Relaxed point defects in KTl2In3Te2Se4 (I4/mcm)

Each is one defect in a periodic cell, named by the atoms that it adds and removes. Nearby atoms may have rearranged, and its site needn't be the most stable one. Unless it was free, the lattice is the bulk crystal's, which may come from another functional.

One Se vacancy (In12K4Se15Te8Tl8, charge +2), relaxed in r2SCAN+rVV10:
47
Lattice="-8.2217 -8.2217 0 8.2217 -8.2217 0 4.1109 -4.1109 10.5261" pbc="T T T"
Te -1.504 -13.876 0.039
Te -2.625 -9.8 0.012
Te 5.569 -9.832 0.029
Te -1.568 -5.709 0.078
In 4.756 -7.581 1.386
Tl 0.177 -16.549 1.838
Tl 4.129 -12.467 1.795
Tl -4.224 -12.178 1.847
In -4.094 -8.198 1.815
Tl -0.074 -8.205 1.796
In 0.019 -12.357 1.853
In -0.01 -4.153 1.881
Se -1.388 -10.895 3.501
Se 6.786 -10.927 3.536
Se -5.483 -9.6 3.543
Se -2.677 -6.797 3.508
Se 5.71 -6.603 3.545
Se 1.434 -13.719 3.585
Se 1.396 -5.543 3.605
In -0.075 -12.364 5.222
In -4.054 -8.181 5.246
K 0.17 -16.518 5.264
In 8.156 -12.358 5.265
K 4.112 -12.29 5.266
K -4.209 -12.159 5.274
K 0.002 -8.218 5.266
In 4.84 -7.492 5.753
Se 2.696 -15.033 6.93
Se -1.506 -13.811 6.891
Se 6.726 -13.816 6.923
Se 1.311 -11.012 6.974
Se 9.536 -11.002 7.037
Se -2.726 -9.65 6.983
Se 5.522 -9.606 7.03
Se 2.696 -6.826 6.979
In 4.081 -16.44 8.635
Tl 4.003 -12.498 8.677
In 8.105 -12.491 8.665
In -0.049 -12.443 8.694
Tl -0.147 -8.37 8.664
Tl 8.142 -8.394 8.713
Tl 3.948 -4.219 8.716
In 3.978 -8.319 8.762
Te 5.593 -14.972 10.497
Te -1.551 -10.868 10.474
Te 6.657 -10.855 10.501
Te 5.57 -6.766 10.512

One Se vacancy (In12K4Se15Te8Tl8, charge -2), relaxed in r2SCAN+rVV10:
47
Lattice="-8.2217 -8.2217 0 8.2217 -8.2217 0 4.1109 -4.1109 10.5261" pbc="T T T"
Te -2.551 -9.695 0.037
Te -1.453 -5.598 -0.001
Te 1.513 -2.529 0.048
Te 5.628 -9.721 0.055
Tl 4.157 -12.392 1.728
Tl 0.108 -8.255 1.737
In 0.054 -12.334 1.807
In -4.189 -8.268 1.824
Tl 7.797 -8.124 1.896
Tl 4.185 -4.46 1.86
In 0.047 -4.096 1.852
In 3.509 -8.565 2.086
Se -1.346 -10.898 3.506
Se 5.356 -6.928 3.477
Se -2.731 -6.849 3.507
Se 1.42 -13.711 3.584
Se 6.791 -10.966 3.559
Se -5.544 -9.654 3.575
Se 1.387 -5.521 3.614
In 3.852 -8.756 5.129
In -4.118 -8.255 5.241
K -0.035 -8.168 5.246
K 4.152 -12.398 5.25
In 0.016 -12.285 5.263
In 8.238 -12.291 5.305
K 8.13 -8.157 5.265
K 4.169 -4.209 5.266
Se 2.731 -15.003 6.901
Se 1.459 -10.87 6.926
Se 2.747 -6.802 6.939
Se -1.345 -13.663 7.007
Se 6.868 -13.698 7.027
Se 9.669 -10.905 6.979
Se -2.673 -9.597 6.96
Se 5.664 -9.591 7.121
In 4.156 -16.364 8.647
In 4.173 -8.13 8.644
Tl 0.281 -8.033 8.644
In 0.102 -12.259 8.7
Tl 4.307 -12.115 8.665
Tl 8.182 -8.187 8.712
Tl 4.039 -4.214 8.735
In 8.293 -12.283 8.768
Te 6.718 -10.699 10.412
Te 2.637 -17.909 10.482
Te 5.673 -14.89 10.516
Te -1.488 -10.779 10.5

One Se vacancy (In12K4Se15Te8Tl8, charge +1, atomic moments summing to 0.6 μB), relaxed in r2SCAN+rVV10:
47
Lattice="-8.2217 -8.2217 0 8.2217 -8.2217 0 4.1109 -4.1109 10.5261" pbc="T T T"
Te 1.514 -10.838 0.037
Te -2.609 -9.807 0.028
Te -1.572 -5.73 0.094
In 4.799 -7.587 1.357
Tl 0.137 -16.504 1.833
In -0.019 -12.384 1.833
Tl 4.118 -12.447 1.771
Tl -4.187 -12.236 1.841
In -4.097 -8.207 1.812
Tl -0.059 -8.24 1.786
In -0.012 -4.156 1.879
Se -1.397 -10.916 3.517
Se 6.786 -10.92 3.525
Se -5.487 -9.605 3.54
Se -2.677 -6.797 3.494
Se 1.414 -13.724 3.582
Se 5.679 -6.63 3.584
Se 1.399 -5.539 3.607
In -0.084 -12.379 5.242
K 4.101 -12.287 5.246
In -4.053 -8.18 5.236
K 0.15 -16.499 5.271
In 8.156 -12.349 5.255
K -4.189 -12.165 5.286
K 0.002 -8.217 5.256
In 4.828 -7.467 5.811
Se 2.713 -14.996 6.884
Se 6.723 -13.805 6.908
Se -1.485 -13.803 6.956
Se 1.322 -10.994 6.961
Se 9.537 -10.992 7.017
Se -2.699 -9.621 6.955
Se 5.501 -9.64 7.041
Se 2.662 -6.834 7.063
In 4.091 -16.41 8.638
Tl 4.045 -12.488 8.673
In 8.1 -12.472 8.657
In -0.028 -12.42 8.712
Tl 8.117 -8.417 8.717
Tl -0.135 -8.327 8.656
Tl 3.949 -4.225 8.72
In 3.987 -8.348 8.784
Te 2.583 -18.002 10.501
Te 9.695 -13.977 10.455
Te -1.552 -10.854 10.499
Te 6.624 -10.868 10.481
Te 5.573 -6.766 10.523

One Se vacancy (In12K4Se15Te8Tl8, charge -1, atomic moments summing to 0.6 μB), relaxed in r2SCAN+rVV10:
47
Lattice="-8.2217 -8.2217 0 8.2217 -8.2217 0 4.1109 -4.1109 10.5261" pbc="T T T"
Te 1.547 -10.789 0.01
Te -2.569 -9.717 0.027
Te 1.496 -2.57 0.018
Te 5.633 -9.741 0.055
Tl 4.141 -12.42 1.748
In 0.038 -12.349 1.82
In -4.195 -8.282 1.824
Tl 0.017 -8.241 1.755
Tl 7.921 -8.181 1.876
Tl 4.134 -4.342 1.858
In 0.027 -4.115 1.854
In 3.675 -8.551 2.098
Se -1.361 -10.904 3.508
Se -2.742 -6.862 3.505
Se 5.473 -6.832 3.486
Se 1.432 -13.714 3.578
Se 6.789 -10.962 3.557
Se -5.555 -9.666 3.573
Se 1.38 -5.528 3.615
In 3.994 -8.431 5.11
In -4.129 -8.264 5.248
K -0.033 -16.381 5.274
K 4.159 -12.394 5.259
In 0.006 -12.303 5.255
In 8.234 -12.295 5.309
K -0.072 -8.173 5.252
K 4.159 -4.159 5.281
Se 2.73 -15.007 6.917
Se 1.457 -10.873 6.906
Se 2.714 -6.825 6.909
Se -1.354 -13.684 6.999
Se 6.858 -13.701 7.031
Se 9.659 -10.905 6.992
Se -2.681 -9.6 6.979
Se 5.58 -9.577 7
In 4.134 -8.168 8.642
In 4.138 -16.374 8.663
In 0.106 -12.28 8.672
Tl 4.295 -12.165 8.672
Tl 8.197 -8.216 8.718
Tl 0.174 -8.095 8.662
Tl 4.104 -4.135 8.739
In 8.293 -12.3 8.769
Te 2.63 -17.927 10.491
Te -1.489 -10.806 10.483
Te 6.732 -10.759 10.481
Te 2.639 -9.731 10.524

One Te vacancy (In12K4Se16Te7Tl8, charge +2), loosely relaxed in r2SCAN+rVV10:
47
Lattice="-8.2217 -8.2217 0 8.2217 -8.2217 0 4.1109 -4.1109 10.5261" pbc="T T T"
Te 5.57 -9.776 0.043
Te -2.53 -9.749 0.036
Te -1.508 -5.612 -0.001
Tl 4.09 -12.359 1.824
Tl 8.318 -8.393 1.825
In -4.1 -8.158 1.772
Tl -0.032 -8.16 1.833
In 4.096 -8.187 1.831
In 0.005 -4.114 1.843
Tl 3.921 -4.022 1.84
In -0.677 -13.019 2.334
Se -2.639 -6.721 3.441
Se 6.836 -10.882 3.515
Se -5.455 -9.559 3.527
Se 5.572 -6.733 3.479
Se 1.393 -13.758 3.642
Se -1.403 -10.909 3.582
Se 2.771 -9.56 3.598
Se 1.442 -5.463 3.574
In 8.268 -12.239 5.247
In -3.99 -8.118 5.159
K 0.047 -16.397 5.271
K -4.055 -12.267 5.267
K 4.201 -12.256 5.256
In 0.093 -12.209 5.345
In 4.194 -8.188 5.286
K 0.09 -8.116 5.251
Se 2.725 -15.019 6.884
Se 6.898 -13.661 6.947
Se -2.662 -9.587 6.919
Se -1.33 -13.666 7.001
Se 1.501 -10.842 7.038
Se 9.717 -10.848 7.029
Se 5.57 -9.598 7.016
Se 2.773 -6.767 6.952
In 3.496 -17.055 8.219
In 0.084 -12.299 8.731
Tl 4.11 -12.29 8.688
In 8.278 -12.319 8.695
Tl 0.094 -8.229 8.664
In 4.11 -8.211 8.686
Tl 8.091 -8.108 8.704
Tl 4.232 -4.283 8.688
Te 2.497 -18.09 10.51
Te 6.678 -10.855 10.491
Te -1.529 -10.748 10.466
Te 5.638 -6.703 10.525

One Te vacancy (In12K4Se16Te7Tl8, charge -2), relaxed in r2SCAN+rVV10:
47
Lattice="-8.2217 -8.2217 0 8.2217 -8.2217 0 4.1109 -4.1109 10.5261" pbc="T T T"
Te 5.55 -9.756 0.049
Te -2.613 -9.712 0.032
Te 1.516 -2.601 0.02
In 0.574 -11.89 1.677
Tl -0.098 -16.08 1.818
Tl -3.803 -12.42 1.772
Tl 3.874 -12.304 1.8
Tl -0.049 -8.321 1.829
In 4.019 -8.233 1.848
In 0.007 -4.131 1.815
In -4.168 -8.234 1.891
Se 6.733 -10.999 3.499
Se -1.424 -10.946 3.501
Se 1.414 -13.823 3.641
Se -5.519 -9.676 3.584
Se 2.639 -9.68 3.562
Se -2.733 -6.86 3.579
Se 5.428 -6.887 3.594
Se 1.32 -5.614 3.557
In -0.053 -12.368 5.181
K 8.182 -8.254 5.237
In -0.102 -4.182 5.216
K 4.11 -4.124 5.239
K 4.05 -12.415 5.259
K -0.115 -8.315 5.279
In 4.043 -8.319 5.309
In 4.083 -16.503 5.352
Se 2.65 -15.008 6.896
Se 9.571 -10.994 6.897
Se 1.367 -10.936 6.931
Se 6.78 -13.777 6.99
Se -1.437 -13.746 6.961
Se 5.497 -9.673 7.015
Se -2.717 -9.643 7.039
Se 2.671 -6.849 6.977
Tl 0.415 -16.512 8.644
In 0.001 -12.375 8.633
Tl 4.105 -12.474 8.719
In 8.223 -12.367 8.677
Tl -4.187 -12.023 8.696
Tl -0.048 -8.278 8.719
In 4.133 -8.196 8.71
In 4.597 -15.827 8.857
Te 2.787 -17.775 10.5
Te 6.688 -10.851 10.478
Te -1.497 -10.841 10.487
Te 2.582 -9.755 10.507

One Te vacancy (In12K4Se16Te7Tl8, charge +1, atomic moments summing to 0.6 μB), loosely relaxed in r2SCAN+rVV10:
47
Lattice="-8.2217 -8.2217 0 8.2217 -8.2217 0 4.1109 -4.1109 10.5261" pbc="T T T"
Te -2.54 -9.767 0.039
Te 5.585 -9.756 0.039
Te -1.525 -5.633 0.005
Te 1.528 -2.6 -0.001
Tl 4.06 -12.344 1.837
Tl 8.273 -8.351 1.815
In -4.12 -8.174 1.762
Tl -0.044 -8.192 1.847
In 0 -4.133 1.829
Tl 3.948 -4.041 1.837
In 4.12 -8.166 1.854
In -0.768 -13.035 2.42
Se -2.649 -6.711 3.406
Se 6.806 -10.895 3.471
Se -5.466 -9.557 3.53
Se 1.424 -13.705 3.639
Se -1.378 -10.835 3.644
Se 2.752 -9.585 3.568
Se 5.566 -6.742 3.566
Se 1.43 -5.487 3.55
In -3.979 -8.102 5.14
In 8.242 -12.248 5.224
K 0.058 -16.37 5.257
K -4.039 -12.27 5.262
K 4.198 -12.27 5.27
In 0.131 -12.172 5.348
In 4.167 -8.223 5.31
K 0.09 -8.104 5.265
Se -2.599 -9.591 6.83
Se 2.762 -15.005 6.873
Se -1.309 -13.656 6.985
Se 6.896 -13.658 6.975
Se 9.724 -10.843 6.951
Se 2.736 -6.788 6.988
Se 1.521 -10.833 7.076
Se 5.547 -9.641 7.061
In 3.49 -17.151 8.124
In 0.083 -12.305 8.736
Tl 4.15 -12.303 8.702
In 8.319 -12.28 8.682
Tl 0.068 -8.225 8.691
In 4.09 -8.223 8.703
Tl 8.134 -8.138 8.689
Tl 4.205 -4.258 8.69
Te 2.537 -18.025 10.501
Te -1.549 -10.76 10.46
Te 6.7 -10.844 10.492

One Te vacancy (In12K4Se16Te7Tl8, charge -1, atomic moments summing to 0.6 μB), relaxed in r2SCAN+rVV10:
47
Lattice="-8.2217 -8.2217 0 8.2217 -8.2217 0 4.1109 -4.1109 10.5261" pbc="T T T"
Te 5.556 -9.758 0.042
Te -2.599 -9.708 0.042
Te 1.53 -2.58 0.02
In 0.412 -12.018 1.586
Tl -0.086 -16.21 1.811
Tl -3.909 -12.389 1.783
Tl 4.001 -12.331 1.798
In 4.037 -8.226 1.847
In 0.02 -4.097 1.832
In -4.166 -8.221 1.886
Tl -0.057 -8.2 1.851
Se -1.375 -10.926 3.44
Se 1.4 -13.774 3.538
Se 6.732 -10.985 3.511
Se 2.645 -9.681 3.537
Se -5.508 -9.647 3.609
Se 5.447 -6.878 3.587
Se -2.731 -6.836 3.579
Se 1.327 -5.578 3.575
In 8.111 -12.39 5.248
In -0.023 -12.345 5.158
K 8.2 -8.231 5.24
K 4.1 -4.133 5.24
K 4.041 -12.422 5.261
K -0.085 -8.293 5.274
In 4.057 -8.322 5.282
In 4.105 -16.473 5.36
Se -1.407 -13.729 6.929
Se 9.575 -10.974 6.904
Se 1.396 -10.94 6.924
Se 2.703 -15.03 6.994
Se 6.778 -13.775 7.028
Se 5.492 -9.677 7.014
Se 2.686 -6.855 6.963
Se -2.687 -9.588 7.085
In 0.02 -12.372 8.634
Tl 0.276 -16.495 8.661
Tl 4.095 -12.356 8.715
In 8.233 -12.345 8.684
Tl -4.151 -12.13 8.692
Tl 0.072 -8.272 8.69
In 4.149 -8.185 8.704
In 4.417 -16.06 8.934
Te 2.645 -17.921 10.495
Te -1.492 -10.833 10.475
Te 6.684 -10.842 10.491
Te 2.6 -9.733 10.519

One Tl vacancy (In12K4Se16Te8Tl7, charge -1), relaxed in r2SCAN+rVV10:
47
Lattice="-8.2217 -8.2217 0 8.2217 -8.2217 0 4.1109 -4.1109 10.5261" pbc="T T T"
Te -1.505 -13.864 0.003
Te -2.608 -9.734 0.013
Te 1.519 -2.582 0.003
Te 5.641 -9.725 0.053
In 0.033 -12.402 1.831
Tl 4.102 -12.327 1.824
In -4.167 -8.232 1.834
Tl -0.013 -8.241 1.826
In 4.113 -8.187 1.832
In 0.019 -4.098 1.829
Tl 4.092 -4.125 1.842
Se -1.392 -10.958 3.511
Se 6.752 -10.984 3.506
Se 2.722 -9.62 3.547
Se -2.711 -6.84 3.527
Se 5.457 -6.753 3.548
Se 1.482 -13.703 3.575
Se -5.448 -9.708 3.565
Se 1.386 -5.516 3.58
K 8.224 -8.231 4.789
In 0.036 -12.315 5.248
K 4.122 -12.334 5.27
In 8.163 -12.333 5.252
In -4.063 -8.273 5.255
K 0 -8.22 5.267
In 4.109 -8.198 5.256
K 4.113 -4.115 5.394
Se 2.716 -15.049 6.898
Se 9.583 -10.927 6.941
Se 6.812 -13.758 6.985
Se -1.353 -13.735 6.952
Se 1.424 -10.903 6.965
Se -2.677 -9.612 7.031
Se 5.538 -9.597 6.963
Se 2.694 -6.827 6.972
Tl 0.022 -16.434 8.542
In 4.063 -16.426 8.685
In 8.256 -12.372 8.686
In 0.022 -12.323 8.676
Tl 4.121 -12.335 8.707
Tl 0.033 -8.221 8.723
In 4.135 -8.206 8.689
Tl 4.105 -4.107 8.969
Te 5.603 -14.931 10.519
Te -1.524 -10.829 10.498
Te 6.711 -10.819 10.47
Te 2.626 -9.747 10.518

One In vacancy (In11K4Se16Te8Tl8, charge -3), relaxed in r2SCAN+rVV10:
47
Lattice="-8.2217 -8.2217 0 8.2217 -8.2217 0 4.1109 -4.1109 10.5261" pbc="T T T"
Te 5.627 -9.749 0.03
In -4.136 -8.204 1.842
In 4.074 -8.217 1.814
In 0.016 -4.135 1.803
Tl 0.041 -15.971 1.888
Tl 3.586 -12.378 1.901
Tl -3.653 -12.293 1.869
Tl -0.05 -8.688 1.878
Se 6.8 -10.926 3.473
Se 5.5 -6.837 3.544
Se 1.397 -5.529 3.55
Se 1.504 -13.863 3.637
Se -1.557 -10.778 3.619
Se -5.503 -9.618 3.576
Se 2.718 -9.62 3.584
Se -2.728 -6.83 3.571
In -0.026 -12.316 4.962
In -0.026 -4.085 5.187
K 0.061 -16.422 5.291
K 4.091 -12.402 5.293
K -4.105 -12.285 5.287
In -4.075 -8.263 5.321
K -0.055 -8.223 5.294
In 4.143 -8.236 5.277
Se -1.386 -13.714 6.831
Se 1.387 -10.941 6.804
Se 6.841 -13.702 6.922
Se 9.606 -10.941 6.902
Se 2.731 -6.811 6.939
Se 5.542 -9.619 6.992
Se 2.764 -15.092 7.055
Se -2.705 -9.624 7.1
In 0.028 -12.338 8.516
Tl 0.112 -16.528 8.74
Tl 4.217 -12.41 8.742
In 8.257 -12.341 8.682
In 4.114 -8.211 8.702
Tl -0.017 -8.119 8.779
Tl 4.035 -4.075 8.773
In 4.127 -16.461 8.877
Te 2.523 -18.045 10.44
Te 5.698 -14.842 10.439
Te -1.48 -10.841 10.414
Te 1.479 -13.81 10.486
Te 6.708 -10.81 10.477
Te 2.608 -9.757 10.502
Te 5.64 -6.707 10.515

One In vacancy (In11K4Se16Te8Tl8, charge -2, atomic moments summing to 0.6 μB), relaxed in r2SCAN+rVV10:
47
Lattice="-8.2217 -8.2217 0 8.2217 -8.2217 0 4.1109 -4.1109 10.5261" pbc="T T T"
Te 5.623 -9.748 0.032
In -4.138 -8.204 1.84
In 4.073 -8.22 1.819
In 0.017 -4.126 1.815
Tl 0.053 -15.954 1.893
Tl 3.557 -12.37 1.908
Tl -3.598 -12.305 1.86
Tl -0.075 -8.746 1.866
Se 6.798 -10.922 3.474
Se 5.508 -6.84 3.542
Se 1.489 -13.85 3.608
Se -1.561 -10.783 3.595
Se -5.505 -9.622 3.563
Se 2.705 -9.618 3.582
Se -2.728 -6.832 3.563
Se 1.404 -5.518 3.551
In -0.029 -12.313 4.972
In 8.195 -12.301 5.195
K 0.059 -16.436 5.289
K 4.099 -12.401 5.296
K -4.125 -12.283 5.288
In -4.079 -8.265 5.31
K -0.059 -8.209 5.294
In 4.139 -8.235 5.278
Se -1.393 -13.712 6.83
Se 1.383 -10.93 6.8
Se 6.837 -13.702 6.932
Se 9.61 -10.933 6.914
Se 2.755 -15.092 7.048
Se 5.541 -9.619 6.998
Se 2.726 -6.811 6.952
Se -2.702 -9.63 7.09
In 0.024 -12.331 8.509
In 8.26 -12.341 8.68
In 4.117 -8.212 8.702
Tl 0.103 -16.541 8.754
In 4.129 -16.463 8.846
Tl 4.222 -12.403 8.759
Tl -0.003 -8.126 8.8
Tl 4.066 -4.081 8.783
Te 5.695 -14.848 10.445
Te -1.474 -10.835 10.411
Te 2.544 -18.049 10.453
Te 1.467 -13.813 10.475
Te 6.716 -10.807 10.486
Te 2.616 -9.766 10.51
Te 5.63 -6.683 10.515

One interstitial Se atom (In12K4Se17Te8Tl8, charge -2), loosely relaxed in r2SCAN+rVV10:
49
Lattice="-8.2217 -8.2217 0 8.2217 -8.2217 0 4.1109 -4.1109 10.5261" pbc="T T T"
In 0.563 -12.903 1.646
Tl 0.053 -8.149 1.712
Tl 4.119 -4.149 1.719
Tl 4.065 -12.322 1.83
Tl 8.115 -8.268 1.789
In 4 -8.25 1.783
In -0.01 -4.119 1.762
In -4.179 -8.221 1.864
Se -1.389 -11.794 3.405
Se 6.722 -10.929 3.414
Se 5.462 -6.892 3.489
Se -2.834 -6.635 3.54
Se 1.375 -5.501 3.501
Se -5.639 -9.609 3.566
Se 2.625 -9.623 3.563
Se -1.854 -9.45 3.596
Se 1.658 -14.018 3.934
K -4.103 -12.298 5.218
In 8.173 -12.274 5.175
K 8.108 -8.25 5.238
In 4.084 -8.232 5.238
K 4.122 -12.259 5.324
In -4.122 -8.257 5.254
In 0.152 -12.55 5.362
K 0.15 -7.998 5.444
Se 9.674 -10.792 6.71
Se 2.697 -15.011 6.948
Se 1.345 -10.873 6.93
Se 2.764 -6.692 6.89
Se -1.444 -13.777 7.037
Se 6.877 -13.561 7.035
Se 5.485 -9.577 7.002
Se -2.75 -9.538 7.08
Tl 0.12 -16.305 8.645
In 8.435 -12.079 8.637
In -0.015 -12.296 8.689
Tl 4.158 -12.334 8.707
Tl -4.115 -12.107 8.653
In 4.063 -8.113 8.659
In 4.002 -16.368 8.781
Tl -0.231 -8.044 8.759
Te 2.44 -18.085 10.406
Te 5.662 -14.751 10.408
Te 2.547 -9.674 10.45
Te 1.498 -13.797 10.521
Te 9.697 -13.829 10.509
Te -1.571 -10.744 10.457
Te 6.727 -10.732 10.46
Te 5.587 -6.642 10.508

One interstitial Se atom (In12K4Se17Te8Tl8, charge -1, atomic moments summing to 0.6 μB), loosely relaxed in r2SCAN+rVV10:
49
Lattice="-8.2217 -8.2217 0 8.2217 -8.2217 0 4.1109 -4.1109 10.5261" pbc="T T T"
In 0.435 -12.813 1.648
Tl 0.077 -8.123 1.729
Tl 4.08 -4.126 1.732
Tl 4.114 -12.326 1.841
Tl 8.158 -8.307 1.8
In 4.038 -8.238 1.785
In 0.001 -4.129 1.769
In -4.146 -8.233 1.859
Se -1.409 -11.798 3.429
Se 6.753 -10.932 3.435
Se 2.645 -9.616 3.543
Se 5.489 -6.884 3.494
Se -2.826 -6.646 3.541
Se 1.388 -5.492 3.524
Se -5.62 -9.605 3.554
Se -1.837 -9.453 3.582
Se 1.622 -13.959 3.759
K -4.123 -12.297 5.23
In 8.19 -12.272 5.195
K 8.137 -8.259 5.239
In -4.119 -8.244 5.246
In 4.092 -8.227 5.233
K 4.122 -12.254 5.315
In 0.179 -12.56 5.363
K 0.167 -8.011 5.437
Se 9.642 -10.84 6.828
Se 2.668 -14.976 6.899
Se 1.37 -10.879 6.928
Se 2.764 -6.697 6.893
Se -1.434 -13.766 7.03
Se 6.828 -13.62 6.983
Se 5.485 -9.583 7.002
Se -2.76 -9.522 7.081
Tl 0.06 -16.282 8.648
In 8.329 -12.21 8.624
In 3.985 -16.326 8.727
In -0.017 -12.279 8.685
Tl 4.119 -12.257 8.731
Tl -4.109 -12.132 8.668
In 4.066 -8.114 8.654
Tl -0.203 -8.086 8.767
Te 2.504 -18.023 10.436
Te 6.761 -10.737 10.438
Te 2.551 -9.676 10.447
Te 5.615 -14.822 10.504
Te 1.49 -13.799 10.497
Te 9.71 -13.829 10.49
Te -1.56 -10.758 10.499
Te 5.595 -6.652 10.506

One interstitial Te atom (In12K4Se16Te9Tl8, charge -2), relaxed in r2SCAN+rVV10:
49
Lattice="-8.2217 -8.2217 0 8.2217 -8.2217 0 4.1109 -4.1109 10.5261" pbc="T T T"
Te 1.488 -10.647 0.003
Te 5.577 -9.722 0.017
Te 1.477 -2.509 0.032
Te -2.639 -9.627 0.063
In 0.611 -13.017 1.657
Tl -4.092 -12.338 1.742
Tl 0.062 -8.087 1.728
In 3.964 -8.285 1.822
Tl 8.069 -8.285 1.822
In -0.014 -4.115 1.798
Tl 4.087 -12.322 1.883
In -4.3 -8.151 1.873
Se -1.333 -12.129 3.422
Se 6.717 -10.936 3.464
Se 5.438 -6.968 3.529
Se 1.386 -5.473 3.543
Se 2.596 -9.657 3.604
Se -5.692 -9.597 3.603
Te -1.783 -9.634 3.638
Se -2.811 -6.684 3.585
Se 1.779 -14.072 3.928
K -4.079 -12.296 5.234
In 8.19 -12.251 5.22
In 4.006 -16.429 5.3
In 4.072 -8.293 5.281
K 8.096 -8.244 5.276
In 0.267 -12.656 5.401
K 4.174 -12.285 5.378
K 0.201 -7.898 5.532
Se 9.696 -10.765 6.727
Se 1.347 -10.86 6.907
Se 2.815 -6.679 6.923
Se 2.691 -14.964 7.057
Se -1.407 -13.786 7.063
Se 6.897 -13.516 7.089
Se 5.503 -9.588 7.059
Se -2.782 -9.47 7.104
Tl 0.112 -16.24 8.693
In 0.007 -12.263 8.699
Tl -4.102 -12.075 8.672
In 8.473 -12.014 8.693
In 4.086 -8.098 8.697
In 3.996 -16.36 8.842
Tl 4.144 -12.29 8.769
Tl -0.261 -7.966 8.821
Te 2.42 -18.101 10.415
Te -1.596 -10.692 10.41
Te 6.733 -10.715 10.518
Te 2.531 -9.646 10.464

One interstitial Te atom (In12K4Se16Te9Tl8, charge -1, atomic moments summing to 0.6 μB), relaxed in r2SCAN+rVV10:
49
Lattice="-8.2217 -8.2217 0 8.2217 -8.2217 0 4.1109 -4.1109 10.5261" pbc="T T T"
Te -2.635 -9.62 0.045
Te 1.482 -2.522 0.025
Te 1.468 -10.708 0.075
In 0.509 -12.935 1.66
Tl -4.115 -12.314 1.749
Tl 0.119 -8.073 1.734
In 4.019 -8.278 1.818
Tl 8.1 -8.33 1.846
In 0.002 -4.124 1.801
Tl 4.133 -12.316 1.882
In -4.263 -8.186 1.876
Se -1.357 -12.107 3.453
Se 6.74 -10.94 3.467
Se 5.476 -6.958 3.533
Se -5.692 -9.588 3.599
Te -1.776 -9.594 3.648
Se 2.623 -9.647 3.578
Se -2.831 -6.706 3.585
Se 1.404 -5.468 3.558
Se 1.732 -14.022 3.79
K -4.1 -12.285 5.248
In 8.207 -12.248 5.227
In 3.989 -16.426 5.307
In 4.082 -8.28 5.274
K 8.104 -8.259 5.29
In 0.267 -12.658 5.406
K 4.157 -12.266 5.365
K 0.226 -7.923 5.527
Se 9.664 -10.806 6.837
Se 1.372 -10.871 6.909
Se 2.811 -6.676 6.917
Se 2.639 -14.929 6.999
Se 6.848 -13.573 7.031
Se -1.412 -13.78 7.074
Se 5.494 -9.594 7.062
Se -2.801 -9.452 7.116
Tl 0.063 -16.226 8.701
In 0.015 -12.259 8.695
In 8.363 -12.15 8.66
Tl -4.09 -12.111 8.683
In 4.081 -8.094 8.691
In 3.967 -16.307 8.803
Tl 4.129 -12.21 8.78
Tl -0.24 -8.017 8.821
Te 2.497 -18.05 10.459
Te 9.707 -13.83 10.503
Te -1.579 -10.722 10.468
Te 6.783 -10.719 10.486
Te 2.545 -9.65 10.466

One interstitial K atom (In12K5Se16Te8Tl8, charge +1), relaxed in r2SCAN+rVV10:
49
Lattice="-8.2217 -8.2217 0 8.2217 -8.2217 0 4.1109 -4.1109 10.5261" pbc="T T T"
Te 1.402 -10.82 0.05
Te -2.584 -9.691 0.103
Te 1.521 -2.547 0.062
Tl 0.137 -7.882 1.602
In 0.088 -12.663 1.734
In 4.023 -8.317 1.843
Tl 8.086 -8.285 1.824
In -4.218 -8.201 1.833
Tl 3.995 -4.191 1.759
In -0.1 -4.025 1.806
Tl 4 -12.365 1.866
Se -1.632 -11.756 3.421
Se 6.666 -10.874 3.484
Se 5.515 -6.94 3.469
Se -2.877 -6.707 3.529
Se 1.32 -5.385 3.546
Se 1.52 -13.901 3.555
Se -5.56 -9.638 3.561
Se 2.576 -9.559 3.666
K -1.058 -9.108 4.352
In 8.095 -12.183 5.237
In 3.902 -16.316 5.258
In 0.037 -12.589 5.258
K 4.039 -12.268 5.251
In 4.262 -8.303 5.275
K 8.186 -8.266 5.266
K 4.023 -4.068 5.267
K 0.719 -7.504 5.84
Se 1.287 -10.887 6.839
Se 6.74 -13.656 6.948
Se 9.599 -10.9 6.938
Se 2.589 -14.921 6.992
Se 5.584 -9.746 7.026
Se -2.829 -9.504 6.951
Se 3.232 -6.65 7.043
Se -1.355 -13.818 7.068
Tl 4.061 -12.278 8.626
In 8.244 -12.344 8.648
In 3.978 -16.366 8.689
Tl 0.028 -16.339 8.72
Tl -4.055 -12.305 8.711
In 0.074 -12.333 8.679
In 4.283 -8.275 8.75
Tl -0.296 -8.259 8.867
Te 2.546 -18.057 10.402
Te -1.551 -10.828 10.448
Te 9.653 -13.908 10.51
Te 6.725 -10.828 10.482
Te 2.558 -9.69 10.469

One interstitial Tl atom (In12K4Se16Te8Tl9, charge +3), loosely relaxed in r2SCAN+rVV10:
49
Lattice="-8.2217 -8.2217 0 8.2217 -8.2217 0 4.1109 -4.1109 10.5261" pbc="T T T"
Te 5.694 -9.854 0.007
Te -2.939 -9.81 0.016
Te 2.807 -6.675 0
Te 1.423 -10.763 0.087
Te -1.478 -5.701 0.058
In 0.02 -12.47 1.84
Tl 4.057 -12.355 1.823
Tl 8.186 -8.253 1.814
In -0.047 -4.042 1.834
In -4.606 -8.232 1.852
In 4.493 -8.208 1.856
Tl 4.039 -4.147 1.911
Tl -1.281 -8.829 2.057
Tl 1.225 -7.681 2.143
Se 6.698 -10.923 3.52
Se 2.852 -9.54 3.533
Se -2.89 -6.956 3.472
Se 1.45 -13.779 3.596
Se -1.501 -11.135 3.583
Se -5.667 -9.746 3.649
Se 5.617 -6.72 3.625
Se 1.417 -5.347 3.653
K 8.196 -8.211 5.234
In 4.018 -16.568 5.32
In 0.12 -12.392 5.334
K 4.092 -12.356 5.298
In 8.011 -12.242 5.335
In 4.207 -8.131 5.334
K -0.043 -8.211 5.403
K 4.099 -4.114 5.375
Se 2.684 -15.028 6.951
Se 6.735 -13.786 6.999
Se -1.378 -13.694 7.021
Se 9.551 -10.954 7.002
Se 1.454 -10.862 6.975
Se -2.72 -9.621 7.049
Se 5.536 -9.634 7.016
Se 2.706 -6.811 6.991
Tl 0.053 -16.489 8.585
In 4.086 -16.384 8.714
In 8.285 -12.534 8.665
Tl 4.088 -12.34 8.732
In -0.073 -12.132 8.651
In 4.084 -8.257 8.712
Tl 4.097 -4.101 8.722
Tl 0.05 -8.232 8.769
Te 2.55 -17.953 10.513
Te -1.64 -10.696 10.465
Te 5.617 -6.73 10.523
